Relaxed point defects in YMoS3 (R-3)

Each is one defect in a periodic cell, named by the atoms that it adds and removes. Nearby atoms may have rearranged, and its site needn't be the most stable one. Unless it was free, the lattice is the bulk crystal's, which may come from another functional.

One Mo vacancy (Mo13S42Y14), relaxed in r2SCAN:
69
Lattice="3.3447 9.6552 -6.571 -6.6893 7.7242 6.571 6.6893 19.3105 6.571" pbc="T T T"
S 2.372 11.339 -5.334
S 1.087 5.747 -1.704
S 1.113 9.635 -1.736
S 1.089 13.565 -1.704
S 4.496 15.439 -1.692
S 1.099 17.369 -1.695
S 4.476 19.338 -1.666
Mo -0.016 11.59 -1.184
Mo 3.35 17.379 -1.137
Mo 6.686 23.168 -1.137
Y 0.007 7.716 -0.108
Y 3.345 9.655 -0.127
Y 3.334 13.516 -0.108
Y -0.024 3.833 -0.011
Y -0.013 15.483 -0.011
Y -0.01 19.264 -0.026
Y 6.689 19.31 -0.034
Y 3.329 21.24 -0.039
Mo 0.004 11.579 1.009
Mo 3.349 17.367 1.059
Mo 6.676 23.175 1.059
S -1.4 17.38 1.237
S 9.062 27.282 1.237
S 2.216 7.76 1.526
S 2.268 11.581 1.526
S -1.075 5.8 1.578
S -1.108 9.614 1.555
S -1.132 13.528 1.557
S 2.215 15.41 1.578
S 5.609 17.373 1.601
S 2.204 19.315 1.6
S -1.116 21.221 1.557
S 5.552 21.215 1.601
S 2.262 23.199 1.555
S 5.549 25.135 1.578
S -2.211 15.457 4.834
S -2.246 19.322 4.834
S -2.222 11.531 4.887
S 1.088 13.491 4.879
S 4.459 15.467 4.876
S 1.169 17.378 4.867
S 1.159 21.275 4.887
S 4.476 23.164 4.876
S 1.082 25.104 4.905
S 4.45 27.071 4.879
S 1.131 28.937 4.905
S 4.408 30.918 4.887
S -5.681 9.474 5.032
S 4.67 19.309 5.032
Mo -3.34 13.502 5.387
Mo 0.011 19.322 5.387
Mo 3.342 25.109 5.433
Mo 6.689 19.31 6.16
Y 0.004 15.459 6.463
Y 3.39 21.256 6.545
Y 0.009 23.159 6.532
Y 3.351 28.98 6.532
Y 3.309 32.86 6.545
Y 3.382 17.373 6.56
Mo -3.341 13.525 7.58
Mo -0.008 19.31 7.58
Mo 3.353 25.114 7.63
S -1.139 17.349 8.097
S 2.248 19.32 8.128
S -1.154 21.256 8.126
S 2.238 23.148 8.171
S 2.218 27.067 8.172
S 2.247 30.917 8.171
S 1.011 25.286 11.603
